Relaxed point defects in BaLaAuS3 (Pnma)

Each is one defect in a periodic cell, named by the atoms that it adds and removes. Nearby atoms may have rearranged, and its site needn't be the most stable one. Unless it was free, the lattice is the bulk crystal's, which may come from another functional.

One S vacancy (Au16Ba16La16S47), relaxed in r2SCAN:
95
Lattice="8.3765 -8.38 0 8.3765 8.38 0 0 0 20.777" pbc="T T T"
S 9.79 -1.05 0.305
S 9.79 3.145 0.305
S 9.777 -5.273 0.372
S 1.4 -1.012 0.372
La 7.163 -5.21 1.599
La 15.539 -1.075 1.599
La 7.189 -1.037 1.655
La 7.189 3.132 1.655
S 13.496 -3.175 2.627
S 5.119 -3.11 2.627
S 5.134 1.048 2.644
S 13.558 1.048 2.626
Ba 11.181 -1.052 2.979
Ba 11.181 3.147 2.979
Ba 11.17 -5.255 3.064
Ba 2.793 -1.03 3.064
S 8.83 -3.162 3.181
S 8.839 1.048 3.182
S 8.83 5.257 3.181
Au 8.515 -7.333 3.736
Au 13.311 -3.15 4.938
Au 4.934 -3.135 4.938
Au 13.372 1.048 4.931
Au 4.965 1.048 4.955
Au 9.137 -3.125 5.459
Au 9.141 1.048 5.465
Au 9.137 5.22 5.459
S 4.825 -3.149 7.231
S 13.202 -3.136 7.231
S 4.851 1.048 7.249
S 13.207 1.048 7.222
Ba 7.218 -5.299 7.461
Ba 15.595 -0.986 7.461
S 1.191 1.048 7.54
Ba 7.135 -1.059 7.55
Ba 7.135 3.154 7.55
S 9.503 -3.132 7.741
S 9.51 1.048 7.745
S 9.503 5.227 7.741
La 11.554 -1.061 8.74
La 3.087 -0.986 8.72
La 3.087 3.081 8.72
La 11.554 3.156 8.74
S 5.733 -5.23 10.131
S 14.11 -1.055 10.131
S 5.666 -1.031 10.161
S 5.666 3.126 10.161
S 11.149 -3.152 10.64
S 11.178 1.048 10.642
S 11.149 5.247 10.64
S 2.768 1.048 10.699
La 5.322 -3.141 12.036
La 13.722 1.048 12.031
La 5.322 5.236 12.036
La 5.315 1.048 12.07
S 7.356 -5.236 13.066
S 7.356 -1.049 13.063
S 7.356 3.144 13.063
S 7.356 7.331 13.066
Ba 9.712 -3.143 13.288
Ba 1.336 1.048 13.339
Ba 9.715 1.048 13.281
Ba 9.712 5.238 13.288
S 3.662 -1.056 13.618
S 12.042 -1.044 13.573
S 12.042 3.139 13.573
S 3.662 3.151 13.618
Au 7.643 -5.232 15.36
Au 7.649 -1.052 15.357
Au 7.649 3.147 15.357
Au 7.643 7.327 15.36
Au 3.406 -1.053 15.903
Au 11.793 -1.051 15.86
Au 3.406 3.148 15.903
Au 11.793 3.146 15.86
S 7.839 -5.236 17.653
S 7.84 -1.053 17.65
S 7.84 3.148 17.65
S 7.839 7.331 17.653
Ba 5.496 -3.141 17.818
Ba 5.498 1.048 17.847
Ba 13.869 1.048 17.812
Ba 5.496 5.236 17.818
S 11.514 -5.239 18.208
S 11.513 -1.054 18.162
S 3.137 -1.046 18.208
S 11.513 3.149 18.162
La 9.484 -3.151 19.189
La 1.095 1.048 19.191
La 9.481 1.048 19.166
La 9.484 5.246 19.189
S 6.878 -3.133 20.51
S 6.887 1.048 20.524
S 15.239 1.048 20.503
S 6.878 5.228 20.51
